Relaxed structures from a DFT study of these cases:
- HfCl4 adsorbed on a full inhibitor layer of CF3COOH (bound by CF3COOH + NH2* → C2O2F3* + NH3; 3.4 per nm²) on amorphous Si3N4 with 4.3 NH2 and 4.3 NH per nm²
- the reaction N-H* + HfCl4 → N-HfCl3* + HCl at a full inhibitor layer of CF3COOH (bound by CF3COOH + NH2* → C2O2F3* + NH3; 3.4 per nm²) on amorphous Si3N4 with 4.3 NH2 and 4.3 NH per nm²
- the reaction [C2F3O2]* + HfCl4 → Cl* + [C2F3O2]HfCl3 at a full inhibitor layer of CF3COOH (bound by CF3COOH + NH2* → C2O2F3* + NH3; 3.4 per nm²) on amorphous Si3N4 with 4.3 NH2 and 4.3 NH per nm²
- HfCl4 adsorbed on a full inhibitor layer of CF3COOH (bound by CF3COOH + NH2* → C2O2F3* + NH3; 3.4 per nm²), less one molecule per cell, on amorphous Si3N4 with 4.3 NH2 and 4.3 NH per nm²
- the reaction N-H* + HfCl4 → N-HfCl3* + HCl at a full inhibitor layer of CF3COOH (bound by CF3COOH + NH2* → C2O2F3* + NH3; 3.4 per nm²), less one molecule per cell, on amorphous Si3N4 with 4.3 NH2 and 4.3 NH per nm²
- the reaction [C2F3O2]* + HfCl4 → Cl* + [C2F3O2]HfCl3 at a full inhibitor layer of CF3COOH (bound by CF3COOH + NH2* → C2O2F3* + NH3; 3.4 per nm²), less one molecule per cell, on amorphous Si3N4 with 4.3 NH2 and 4.3 NH per nm²

They can include metastable forms and reference structures, such as a clean host or a free molecule. Learned potentials proposed many of the starting structures, and made any amorphous part.

A slab (C8Cl4F12H20HfN42O8Si31), relaxed in r2SCAN+rVV10 with the first 39 atoms held:
126
Lattice="10.7284 0 0 0.5929 10.8538 0 0 0 27.5" pbc="T T F"
H 2.188 4.547 6
H 5.754 2.33 6.18
H 10.494 4.261 6.169
H 3.997 7.335 6.398
H 6.981 8.052 6.417
H 3.483 2.948 6.589
H 6.258 10.457 6.727
H 5.228 4.859 6.786
Si 1.007 4.577 6.898
H 1.956 8.568 7.009
H 10.335 1.802 7.178
N 3.734 6.919 7.282
Si 5.192 1.868 7.478
N 3.711 2.662 7.536
N 8.811 6.255 7.483
H 2.967 10.382 7.474
N 5.474 0.144 7.553
H 8.732 0.884 7.605
H 11.187 8.916 7.608
N 0.959 6.191 7.706
Si 7.428 7.49 7.714
N 8.138 0.096 7.828
Si 4.791 5.75 7.882
Si 2.231 7.385 7.867
N 10.335 8.554 8.019
N 1.193 3.546 8.275
Si 10.277 6.88 8.401
N 3.258 10.443 8.433
Si 10.619 2.415 8.501
N 6.178 6.616 8.522
Si 6.697 0.455 8.707
N 6.376 2.136 8.839
Si 2.889 3.427 8.774
Si 9.291 9.658 8.783
Si 8.696 4.95 8.914
N 7.897 8.588 8.904
N 9.094 3.269 8.985
N 3.942 4.813 9.137
N 2.371 7.853 9.543
Si 2.259 0.796 9.62
N 0.54 1.149 9.575
Si 3.477 9.264 9.642
Si 7.486 3.036 9.849
N 9.805 5.953 9.784
N 7.27 4.745 9.883
N 3.077 2.269 9.997
N 4.973 8.647 10.029
Si 6.629 8.923 10.029
Si 6.421 6.203 10.215
N 7.11 10.531 10.329
N 9.657 10.518 10.304
Si 3.946 5.081 10.831
N 3.398 10.56 10.822
Si 10.513 0.287 10.911
Si 1.982 7.052 11.09
N 7.016 7.602 11.094
N 5.008 6.289 11.231
N 2.312 5.326 11.262
Si 10.033 5.746 11.45
N 7.739 2.487 11.49
Si 8.434 10.291 11.487
Si 3.675 2.448 11.608
Si 4.715 7.941 11.644
N 4.668 3.791 11.653
N 0.398 7.043 11.723
N 0.94 9.716 11.675
N 10.544 4.122 11.846
N 3.031 7.992 12.128
N 4.745 1.246 12.15
N 10.468 1.385 12.289
Si 9.396 2.807 12.343
Si 1.461 4.237 12.324
N 8.976 8.818 12.312
Si 4.369 10.701 12.278
Si 10.636 8.542 12.394
Si 6.444 1.667 12.495
N 8.706 6.003 12.483
Si 7.935 7.486 12.505
N 2.229 2.692 12.573
H 4.921 4.115 12.585
N 5.246 9.275 12.634
N 7.364 0.306 12.843
Si 2.152 9.345 12.849
Si 1.275 1.387 13.182
H 8.547 5.306 13.213
N 2.907 10.839 13.327
H 5.574 9.183 13.59
H 8.088 10.728 13.754
N 8.982 3.34 13.887
O 1.503 4.862 13.914
O 7.079 7.666 13.928
N 0.901 8.604 13.88
O 6.272 2.491 13.979
O 3.711 5.335 14.063
H 1.187 7.652 14.115
H 8.17 3.068 14.413
H 9.697 3.728 14.485
C 2.663 5.016 14.556
O 0.793 1.864 14.759
O 6.915 5.587 14.801
C 6.812 6.772 14.89
O 5.21 0.74 14.962
C 5.778 1.792 15.018
Cl 9.092 10.163 15.586
Cl 9.957 6.741 15.693
C 0.52 1.139 15.795
F 5.618 8.596 15.835
O 1.243 10.784 15.862
F 2.869 3.244 16.016
C 2.584 4.578 16.035
C 6.316 7.497 16.17
Hf 11.022 8.808 16.185
Cl 2.562 8.056 16.323
C 6.097 2.487 16.362
F 5.595 3.714 16.41
F 7.437 2.576 16.488
F 1.382 4.739 16.564
F 10.129 3.049 16.68
F 3.478 5.175 16.788
F 5.542 6.69 16.877
F 7.343 7.873 16.929
C 10.75 1.927 17.039
F 5.623 1.776 17.37
F 9.913 1.177 17.736
F 1.07 2.226 17.807
Cl 10.68 8.897 18.48

A slab (C8Cl4F12H20HfN42O8Si31), relaxed in r2SCAN+rVV10 with the first 39 atoms held:
126
Lattice="10.7284 0 0 0.5929 10.8538 0 0 0 27.5" pbc="T T F"
H 2.188 4.547 6
H 5.754 2.33 6.18
H 10.494 4.261 6.169
H 3.997 7.335 6.398
H 6.981 8.052 6.417
H 3.483 2.948 6.589
H 6.258 10.457 6.727
H 5.228 4.859 6.786
Si 1.007 4.577 6.898
H 1.956 8.568 7.009
H 10.335 1.802 7.178
N 3.734 6.919 7.282
Si 5.192 1.868 7.478
N 3.711 2.662 7.536
N 8.811 6.255 7.483
H 2.967 10.382 7.474
N 5.474 0.144 7.553
H 8.732 0.884 7.605
H 11.187 8.916 7.608
N 0.959 6.191 7.706
Si 7.428 7.49 7.714
N 8.138 0.096 7.828
Si 4.791 5.75 7.882
Si 2.231 7.385 7.867
N 10.335 8.554 8.019
N 1.193 3.546 8.275
Si 10.277 6.88 8.401
N 3.258 10.443 8.433
Si 10.619 2.415 8.501
N 6.178 6.616 8.522
Si 6.697 0.455 8.707
N 6.376 2.136 8.839
Si 2.889 3.427 8.774
Si 9.291 9.658 8.783
Si 8.696 4.95 8.914
N 7.897 8.588 8.904
N 9.094 3.269 8.985
N 3.942 4.813 9.137
N 2.371 7.853 9.543
Si 2.26 0.796 9.62
N 0.541 1.149 9.575
Si 3.477 9.264 9.641
Si 7.486 3.036 9.849
N 9.805 5.952 9.784
N 7.27 4.745 9.883
N 3.079 2.268 9.997
N 4.973 8.647 10.029
Si 6.629 8.922 10.029
Si 6.421 6.203 10.215
N 7.111 10.53 10.329
N 9.657 10.519 10.304
Si 3.945 5.082 10.83
N 3.4 10.56 10.821
Si 10.514 0.287 10.91
Si 1.98 7.052 11.089
N 7.018 7.601 11.092
N 5.008 6.29 11.231
N 2.311 5.326 11.261
N 7.739 2.486 11.49
Si 10.033 5.745 11.45
Si 8.434 10.292 11.487
Si 3.675 2.448 11.608
Si 4.712 7.941 11.645
N 4.666 3.792 11.653
N 0.397 7.043 11.722
N 0.94 9.715 11.674
N 10.542 4.122 11.849
N 4.744 1.247 12.15
N 3.029 7.992 12.128
N 10.468 1.385 12.288
Si 9.397 2.805 12.344
Si 1.461 4.237 12.324
N 8.975 8.819 12.311
Si 4.369 10.701 12.278
Si 10.635 8.541 12.393
Si 6.444 1.667 12.494
N 8.706 6.004 12.484
Si 7.935 7.487 12.504
N 2.228 2.691 12.571
H 4.925 4.116 12.584
N 5.246 9.274 12.634
N 7.367 0.308 12.844
Si 2.151 9.345 12.848
Si 1.274 1.388 13.181
H 8.542 5.309 13.213
N 2.906 10.839 13.325
H 5.566 9.179 13.592
H 8.082 10.725 13.754
N 8.984 3.336 13.889
O 1.506 4.862 13.913
O 7.077 7.667 13.927
N 0.9 8.603 13.878
O 6.269 2.491 13.979
O 3.712 5.348 14.061
H 1.188 7.651 14.111
H 8.181 3.053 14.425
H 9.697 3.739 14.48
C 2.666 5.019 14.553
O 0.795 1.867 14.759
O 6.934 5.591 14.808
C 6.821 6.776 14.893
O 5.213 0.733 14.956
C 5.772 1.79 15.014
Cl 9.082 10.145 15.593
Cl 9.975 6.727 15.688
C 0.517 1.14 15.792
F 5.661 8.617 15.853
O 1.23 10.784 15.853
F 2.894 3.239 16.003
C 2.594 4.57 16.029
C 6.329 7.497 16.175
Hf 11.022 8.802 16.183
Cl 2.571 8.067 16.316
C 6.084 2.483 16.36
F 5.625 3.727 16.394
F 7.424 2.527 16.509
F 1.39 4.714 16.559
F 10.124 3.044 16.685
F 3.48 5.172 16.786
F 5.529 6.699 16.864
F 7.358 7.834 16.949
C 10.75 1.924 17.039
F 5.568 1.795 17.363
F 9.92 1.17 17.74
F 1.074 2.224 17.801
Cl 10.689 8.886 18.479

A slab (C8F12H20N42O8Si31), relaxed in r2SCAN+rVV10 with the first 39 atoms held:
121
Lattice="10.7284 0 0 0.5929 10.8538 0 0 0 25" pbc="T T F"
H 2.188 4.547 6
H 5.754 2.33 6.18
H 10.494 4.261 6.169
H 3.997 7.335 6.398
H 6.981 8.052 6.418
H 3.483 2.948 6.589
H 6.258 10.457 6.727
H 5.228 4.859 6.786
Si 1.007 4.577 6.898
H 1.956 8.568 7.009
H 10.335 1.802 7.179
N 3.734 6.919 7.282
Si 5.192 1.868 7.478
N 3.711 2.662 7.536
N 8.811 6.255 7.483
H 2.967 10.382 7.474
N 5.474 0.144 7.553
H 8.732 0.884 7.606
H 11.187 8.916 7.608
N 0.959 6.191 7.706
Si 7.428 7.49 7.714
N 8.138 0.096 7.828
Si 4.791 5.75 7.882
Si 2.231 7.385 7.867
N 10.335 8.554 8.019
N 1.193 3.546 8.275
Si 10.277 6.88 8.401
N 3.258 10.443 8.433
Si 10.619 2.415 8.501
N 6.178 6.616 8.522
Si 6.697 0.455 8.707
N 6.376 2.136 8.839
Si 2.889 3.427 8.774
Si 9.291 9.658 8.783
Si 8.696 4.95 8.914
N 7.897 8.588 8.904
N 9.094 3.269 8.985
N 3.942 4.813 9.137
N 2.371 7.853 9.543
Si 2.263 0.799 9.616
N 0.543 1.143 9.566
Si 3.475 9.265 9.639
Si 7.487 3.034 9.84
N 9.803 5.958 9.783
N 7.274 4.743 9.894
N 3.083 2.272 10
N 4.975 8.648 10.028
Si 6.633 8.92 10.032
Si 6.416 6.201 10.211
N 7.113 10.529 10.341
N 9.655 10.515 10.305
Si 3.935 5.091 10.832
N 3.41 10.566 10.811
Si 10.528 0.263 10.903
Si 1.964 7.076 11.103
N 7.039 7.585 11.075
N 5.005 6.298 11.233
N 2.303 5.34 11.272
Si 10.039 5.752 11.447
N 7.738 2.463 11.471
Si 8.445 10.298 11.496
Si 3.669 2.457 11.618
Si 4.688 7.949 11.637
N 0.961 9.68 11.623
N 4.655 3.806 11.666
N 11.111 7.056 11.737
N 10.522 4.102 11.791
N 3.027 8.002 12.141
N 4.742 1.252 12.167
N 10.473 1.373 12.264
Si 9.404 2.783 12.305
Si 1.436 4.221 12.288
N 8.966 8.83 12.346
Si 4.362 10.704 12.265
Si 10.644 8.562 12.443
Si 6.446 1.665 12.478
N 8.748 6.025 12.526
Si 7.942 7.488 12.484
N 2.22 2.701 12.568
H 4.905 4.132 12.599
N 5.263 9.28 12.615
N 7.408 0.336 12.868
Si 2.128 9.362 12.87
H 8.45 5.252 13.118
Si 1.263 1.393 13.193
N 2.921 10.848 13.319
H 5.525 9.178 13.588
H 7.968 10.685 13.742
O 1.297 4.915 13.849
O 6.25 2.529 13.946
N 8.986 3.333 13.853
O 7.065 7.623 13.925
N 0.861 8.785 13.873
O 3.468 5.456 14.163
H 8.169 3.086 14.384
H 9.659 3.855 14.394
O 6.494 5.475 14.361
C 2.319 5.411 14.516
C 6.531 6.637 14.643
O 0.864 1.887 14.748
H 0.883 8.264 14.732
O 5.44 0.701 15.014
C 5.775 1.854 14.993
O 9.87 0.515 15.301
C 10.62 1.415 15.528
F 5.042 8.179 15.638
C 1.897 5.95 15.903
C 5.945 7.227 15.946
F 0.58 6.193 15.977
F 4.72 3.648 16.104
C 5.696 2.749 16.249
F 2.536 7.096 16.16
F 6.86 3.397 16.433
F 10.388 3.531 16.59
F 5.356 6.298 16.677
F 6.916 7.799 16.667
C 10.584 2.222 16.847
F 2.218 5.063 16.846
F 5.448 2.018 17.325
F 1.016 2.102 17.502
F 9.601 1.801 17.629

A slab (C8Cl4F12H20HfN42O8Si31), relaxed in r2SCAN+rVV10 with the first 39 atoms held:
126
Lattice="10.7284 0 0 0.5929 10.8538 0 0 0 27.5" pbc="T T F"
H 2.188 4.547 6
H 5.754 2.33 6.18
H 10.494 4.261 6.169
H 3.997 7.335 6.398
H 6.981 8.052 6.417
H 3.483 2.948 6.589
H 6.258 10.457 6.727
H 5.228 4.859 6.786
Si 1.007 4.577 6.898
H 1.956 8.568 7.009
H 10.335 1.802 7.178
N 3.734 6.919 7.282
Si 5.192 1.868 7.478
N 3.711 2.662 7.536
N 8.811 6.255 7.483
H 2.967 10.382 7.474
N 5.474 0.144 7.553
H 8.732 0.884 7.605
H 11.187 8.916 7.608
N 0.959 6.191 7.706
Si 7.428 7.49 7.714
N 8.138 0.096 7.828
Si 4.791 5.75 7.882
Si 2.231 7.385 7.867
N 10.335 8.554 8.019
N 1.193 3.546 8.275
Si 10.277 6.88 8.401
N 3.258 10.443 8.433
Si 10.619 2.415 8.501
N 6.178 6.616 8.522
Si 6.697 0.455 8.707
N 6.376 2.136 8.839
Si 2.889 3.427 8.774
Si 9.291 9.658 8.783
Si 8.696 4.95 8.914
N 7.897 8.588 8.904
N 9.094 3.269 8.985
N 3.942 4.813 9.137
N 2.371 7.853 9.543
Si 2.268 0.795 9.618
N 0.549 1.155 9.564
Si 3.475 9.262 9.636
Si 7.486 3.034 9.848
N 9.808 5.953 9.784
N 7.269 4.743 9.883
N 3.086 2.267 9.993
N 4.97 8.639 10.021
Si 6.625 8.924 10.025
Si 6.416 6.2 10.216
N 7.1 10.531 10.332
N 9.637 10.553 10.292
Si 3.94 5.08 10.83
N 3.424 10.559 10.812
Si 10.519 0.277 10.878
Si 1.975 7.063 11.105
N 6.998 7.605 11.097
N 5.004 6.286 11.236
N 2.311 5.332 11.273
N 7.739 2.478 11.489
Si 10.039 5.75 11.451
N 0.972 9.672 11.519
Si 8.432 10.304 11.482
Si 3.681 2.445 11.604
N 4.67 3.789 11.645
Si 4.721 7.942 11.639
N 0.395 7.045 11.745
N 10.54 4.116 11.842
N 4.752 1.249 12.16
N 3.035 7.993 12.161
N 10.472 1.363 12.275
Si 9.402 2.79 12.336
Si 1.458 4.228 12.312
N 8.973 8.825 12.285
Si 4.375 10.702 12.273
Si 10.648 8.573 12.385
Si 6.449 1.669 12.499
N 8.692 5.996 12.46
Si 7.942 7.488 12.489
N 2.229 2.687 12.556
H 4.921 4.113 12.578
N 5.255 9.276 12.634
Si 2.105 9.389 12.803
N 7.39 0.319 12.861
Si 1.274 1.387 13.167
H 8.531 5.303 13.191
N 2.909 10.852 13.297
H 5.648 9.201 13.564
H 8.011 10.677 13.745
N 0.843 8.818 13.827
N 8.995 3.315 13.886
O 1.495 4.793 13.929
O 7.109 7.656 13.944
O 6.265 2.497 13.986
O 3.711 5.197 14.09
H 8.192 3.036 14.422
H 3.176 7.628 14.383
H 9.705 3.734 14.47
C 2.646 4.899 14.57
O 6.935 5.543 14.729
O 0.798 1.853 14.756
C 6.883 6.727 14.88
O 5.259 0.711 14.963
C 5.779 1.79 15.017
Cl 10.055 6.596 15.532
Cl 3.054 7.956 15.642
C 0.529 1.095 15.772
Hf 11.022 8.731 15.789
Cl 8.997 9.956 15.801
O 1.273 10.744 15.818
F 2.927 3.163 16.076
C 2.56 4.473 16.053
F 6.05 8.612 16.095
C 6.506 7.362 16.247
C 6.059 2.493 16.365
F 5.616 3.743 16.385
F 7.397 2.52 16.544
F 1.341 4.575 16.556
F 10.067 2.937 16.719
F 3.398 5.146 16.818
F 5.561 6.626 16.824
C 10.735 1.831 17.038
F 7.558 7.391 17.062
F 5.514 1.815 17.361
F 9.933 1.028 17.721
F 1.048 2.146 17.812
Cl 1.031 8.533 18.038

A slab (C8Cl3F12H19HfN42O8Si31), relaxed in r2SCAN+rVV10 with the first 39 atoms held:
124
Lattice="10.7284 0 0 0.5929 10.8538 0 0 0 27.5" pbc="T T F"
H 2.188 4.547 6
H 5.754 2.33 6.18
H 10.494 4.261 6.169
H 3.997 7.335 6.398
H 6.981 8.052 6.417
H 3.483 2.948 6.589
H 6.258 10.457 6.727
H 5.228 4.859 6.786
Si 1.007 4.577 6.898
H 1.956 8.568 7.009
H 10.335 1.802 7.178
N 3.734 6.919 7.282
Si 5.192 1.868 7.478
N 3.711 2.662 7.536
N 8.811 6.255 7.483
H 2.967 10.382 7.474
N 5.474 0.144 7.553
H 8.732 0.884 7.605
H 11.187 8.916 7.608
N 0.959 6.191 7.706
Si 7.428 7.49 7.714
N 8.138 0.096 7.828
Si 4.791 5.75 7.882
Si 2.231 7.385 7.867
N 10.335 8.554 8.019
N 1.193 3.546 8.275
Si 10.277 6.88 8.401
N 3.258 10.443 8.433
Si 10.619 2.415 8.501
N 6.178 6.616 8.522
Si 6.697 0.455 8.707
N 6.376 2.136 8.839
Si 2.889 3.427 8.774
Si 9.291 9.658 8.783
Si 8.696 4.95 8.914
N 7.897 8.588 8.904
N 9.094 3.269 8.985
N 3.942 4.813 9.137
N 2.371 7.853 9.543
Si 2.26 0.798 9.616
N 0.539 1.147 9.572
Si 3.473 9.264 9.642
Si 7.487 3.035 9.846
N 9.807 5.954 9.785
N 7.271 4.743 9.885
N 3.081 2.269 9.996
N 4.971 8.647 10.034
Si 6.629 8.92 10.029
Si 6.421 6.203 10.213
N 7.109 10.529 10.337
N 9.65 10.514 10.309
Si 3.943 5.088 10.83
N 3.406 10.568 10.816
Si 10.523 0.262 10.901
Si 1.971 7.063 11.1
N 7.036 7.594 11.076
N 5.009 6.295 11.235
N 2.307 5.332 11.26
N 7.742 2.473 11.485
Si 10.034 5.743 11.451
Si 8.434 10.286 11.497
Si 3.68 2.452 11.605
N 4.67 3.796 11.647
Si 4.695 7.945 11.647
N 0.961 9.674 11.606
N 0.391 7.041 11.743
N 10.538 4.106 11.824
N 3.023 7.996 12.143
N 4.745 1.249 12.16
N 10.476 1.362 12.287
Si 9.402 2.789 12.33
Si 1.453 4.233 12.304
N 8.97 8.818 12.348
Si 4.365 10.702 12.268
Si 10.646 8.547 12.419
Si 6.448 1.665 12.491
N 8.707 5.995 12.483
Si 7.932 7.475 12.493
N 2.231 2.696 12.565
H 4.925 4.118 12.579
N 5.253 9.28 12.623
N 7.379 0.313 12.861
Si 2.122 9.349 12.857
Si 1.283 1.389 13.171
H 8.525 5.289 13.196
N 2.907 10.838 13.322
H 5.542 9.179 13.588
H 8.022 10.703 13.761
N 8.996 3.312 13.881
O 1.438 4.861 13.895
O 7.008 7.609 13.889
N 0.862 8.734 13.892
O 6.278 2.506 13.97
O 3.649 5.322 14.038
H 8.166 3.084 14.398
H 9.702 3.735 14.466
C 2.577 5.089 14.534
O 6.767 5.478 14.618
O 0.833 1.909 14.753
C 6.65 6.659 14.756
O 5.262 0.755 14.996
C 5.797 1.827 15.021
F 4.745 7.75 15.583
Cl 9.618 6.857 15.741
C 0.505 1.2 15.781
Hf 10.879 8.852 15.752
Cl 8.942 10.248 15.86
O 1.143 10.84 15.85
C 5.965 7.315 15.977
C 2.455 4.872 16.054
F 2.683 3.55 16.249
C 6.059 2.581 16.346
F 5.384 3.725 16.389
F 6.641 8.372 16.42
F 7.373 2.861 16.451
F 1.257 5.16 16.54
F 10.252 3.173 16.693
F 3.37 5.553 16.718
C 10.778 1.999 17.034
F 5.823 6.45 16.964
F 5.707 1.829 17.377
Cl 1.709 8.305 17.403
F 9.874 1.3 17.707
F 1.101 2.197 17.83

A slab (C8F12H20N42O8Si31), relaxed in r2SCAN+rVV10 with the first 39 atoms held:
121
Lattice="10.7284 0 0 0.5929 10.8538 0 0 0 25" pbc="T T F"
H 2.188 4.547 6
H 5.754 2.33 6.18
H 10.494 4.261 6.169
H 3.997 7.335 6.398
H 6.981 8.052 6.418
H 3.483 2.948 6.589
H 6.258 10.457 6.727
H 5.228 4.859 6.786
Si 1.007 4.577 6.898
H 1.956 8.568 7.009
H 10.335 1.802 7.179
N 3.734 6.919 7.282
Si 5.192 1.868 7.478
N 3.711 2.662 7.536
N 8.811 6.255 7.483
H 2.967 10.382 7.474
N 5.474 0.144 7.553
H 8.732 0.884 7.606
H 11.187 8.916 7.608
N 0.959 6.191 7.706
Si 7.428 7.49 7.714
N 8.138 0.096 7.828
Si 4.791 5.75 7.882
Si 2.231 7.385 7.867
N 10.335 8.554 8.019
N 1.193 3.546 8.275
Si 10.277 6.88 8.401
N 3.258 10.443 8.433
Si 10.619 2.415 8.501
N 6.178 6.616 8.522
Si 6.697 0.455 8.707
N 6.376 2.136 8.839
Si 2.889 3.427 8.774
Si 9.291 9.658 8.783
Si 8.696 4.95 8.914
N 7.897 8.588 8.904
N 9.094 3.269 8.985
N 3.942 4.813 9.137
N 2.371 7.853 9.543
Si 2.262 0.799 9.616
N 0.543 1.149 9.573
Si 3.474 9.264 9.639
Si 7.489 3.033 9.841
N 9.802 5.957 9.784
N 7.273 4.742 9.894
N 3.088 2.268 9.992
N 4.973 8.647 10.029
Si 6.631 8.918 10.032
Si 6.416 6.199 10.212
N 7.109 10.527 10.337
N 9.653 10.524 10.306
Si 3.935 5.09 10.832
N 3.407 10.564 10.811
Si 10.527 0.268 10.909
Si 1.963 7.074 11.103
N 7.04 7.583 11.074
N 5.004 6.297 11.235
N 2.302 5.339 11.27
Si 10.038 5.75 11.449
N 7.74 2.462 11.474
Si 8.439 10.303 11.493
Si 3.669 2.455 11.61
Si 4.686 7.948 11.639
N 0.96 9.68 11.617
N 4.657 3.803 11.663
N 11.11 7.055 11.737
N 10.52 4.099 11.791
N 3.024 7.999 12.146
N 4.741 1.251 12.164
N 10.471 1.368 12.286
Si 9.404 2.783 12.316
Si 1.436 4.216 12.284
N 8.962 8.833 12.342
Si 4.362 10.702 12.264
Si 10.641 8.563 12.435
Si 6.442 1.67 12.477
N 2.219 2.695 12.549
N 8.745 6.023 12.526
Si 7.94 7.488 12.485
H 4.889 4.128 12.602
N 5.264 9.279 12.617
N 7.4 0.338 12.869
Si 2.126 9.364 12.867
H 8.467 5.259 13.14
Si 1.27 1.395 13.207
N 2.923 10.845 13.319
H 5.499 9.17 13.596
H 7.887 10.652 13.716
O 1.301 4.911 13.844
O 6.245 2.536 13.945
N 8.987 3.327 13.866
O 7.065 7.632 13.926
N 0.849 8.802 13.872
O 3.487 5.366 14.177
H 8.16 3.093 14.387
H 9.664 3.826 14.426
O 6.552 5.485 14.433
C 2.334 5.365 14.522
O 0.914 1.887 14.743
C 6.56 6.655 14.678
H 0.891 8.252 14.714
O 5.449 0.7 15.009
C 5.785 1.853 14.994
F 9.333 0.27 15.215
F 5.099 8.245 15.655
C 0.129 1.988 15.804
C 1.926 5.936 15.901
F 0.605 6.124 16.008
C 5.974 7.269 15.97
F 4.803 3.67 16.14
F 2.52 7.127 16.081
C 10.162 0.665 16.199
C 5.742 2.732 16.263
O 10.718 2.99 16.438
F 0.934 10.555 16.398
F 6.931 3.328 16.452
F 5.357 6.361 16.703
F 6.958 7.82 16.693
F 2.325 5.116 16.869
F 9.449 0.819 17.306
F 5.47 1.99 17.328

A slab (C8Cl4F12H20HfN42O8Si31), relaxed in r2SCAN+rVV10 with the first 39 atoms held:
126
Lattice="10.7284 0 0 0.5929 10.8538 0 0 0 27.5" pbc="T T F"
H 2.188 4.547 6
H 5.754 2.33 6.18
H 10.494 4.261 6.169
H 3.997 7.335 6.398
H 6.981 8.052 6.417
H 3.483 2.948 6.589
H 6.258 10.457 6.727
H 5.228 4.859 6.786
Si 1.007 4.577 6.898
H 1.956 8.568 7.009
H 10.335 1.802 7.178
N 3.734 6.919 7.282
Si 5.192 1.868 7.478
N 3.711 2.662 7.536
N 8.811 6.255 7.483
H 2.967 10.382 7.474
N 5.474 0.144 7.553
H 8.732 0.884 7.605
H 11.187 8.916 7.608
N 0.959 6.191 7.706
Si 7.428 7.49 7.714
N 8.138 0.096 7.828
Si 4.791 5.75 7.882
Si 2.231 7.385 7.867
N 10.335 8.554 8.019
N 1.193 3.546 8.275
Si 10.277 6.88 8.401
N 3.258 10.443 8.433
Si 10.619 2.415 8.501
N 6.178 6.616 8.522
Si 6.697 0.455 8.707
N 6.376 2.136 8.839
Si 2.889 3.427 8.774
Si 9.291 9.658 8.783
Si 8.696 4.95 8.914
N 7.897 8.588 8.904
N 9.094 3.269 8.985
N 3.942 4.813 9.137
N 2.371 7.853 9.543
Si 2.254 0.794 9.62
N 0.532 1.14 9.578
Si 3.477 9.266 9.643
Si 7.484 3.035 9.844
N 9.801 5.973 9.79
N 7.276 4.746 9.893
N 3.092 2.257 9.975
N 4.982 8.666 10.03
Si 6.64 8.922 10.034
Si 6.422 6.203 10.215
N 7.118 10.528 10.338
N 9.656 10.481 10.326
Si 3.937 5.09 10.828
N 3.379 10.556 10.83
Si 10.508 0.278 10.925
Si 1.964 7.064 11.094
N 7.037 7.596 11.097
N 4.997 6.306 11.206
N 2.303 5.339 11.271
N 7.73 2.466 11.474
Si 10.029 5.763 11.456
Si 8.43 10.287 11.515
Si 3.678 2.457 11.586
Si 4.713 7.949 11.631
N 4.656 3.808 11.66
N 0.925 9.712 11.717
N 10.508 4.11 11.773
N 0.389 7.067 11.772
N 4.746 1.249 12.113
N 3.036 7.991 12.106
N 10.449 1.384 12.286
Si 9.384 2.804 12.317
Si 1.425 4.21 12.271
Si 4.375 10.708 12.28
N 8.955 8.827 12.427
Si 6.434 1.68 12.49
N 2.209 2.687 12.487
N 8.74 6.018 12.533
Si 7.917 7.472 12.535
Si 10.636 8.559 12.491
H 4.915 4.124 12.597
N 5.265 9.274 12.636
Si 2.181 9.339 12.832
N 7.375 0.332 12.868
H 8.519 5.226 13.149
Si 1.27 1.415 13.186
N 2.91 10.833 13.337
H 5.425 9.142 13.631
H 7.874 10.684 13.739
N 8.92 3.408 13.838
O 1.274 4.891 13.827
O 6.132 5.431 13.942
O 6.236 2.481 13.978
O 7.05 7.492 13.987
N 0.971 8.661 13.97
H 1.198 7.704 14.24
H 8.252 2.916 14.413
H 9.696 3.69 14.426
C 6.515 6.397 14.538
O 3.381 4.599 14.59
C 2.228 4.874 14.75
O 5.09 0.733 14.858
C 5.674 1.776 14.969
Cl 0.842 2.007 15.075
Cl 3.591 8.063 15.361
F 7.476 9.766 15.603
O 8.519 0.982 15.683
F 0.873 6.423 15.91
F 9.15 8.407 15.895
C 9.57 10.764 15.992
C 1.629 5.306 16.114
C 6.532 6.427 16.086
O 10.813 10.45 16.144
Hf 1.787 9.423 16.227
C 8.615 9.583 16.28
C 5.833 2.428 16.361
F 6.858 3.282 16.402
F 7.719 5.911 16.465
F 0.8 4.391 16.619
F 5.559 5.677 16.575
F 6.432 7.648 16.6
F 4.709 3.08 16.674
F 2.571 5.561 16.995
Cl 2.599 0.148 17.137
F 6.031 1.479 17.273
F 8.338 9.511 17.579
Cl 1.237 8.317 18.169
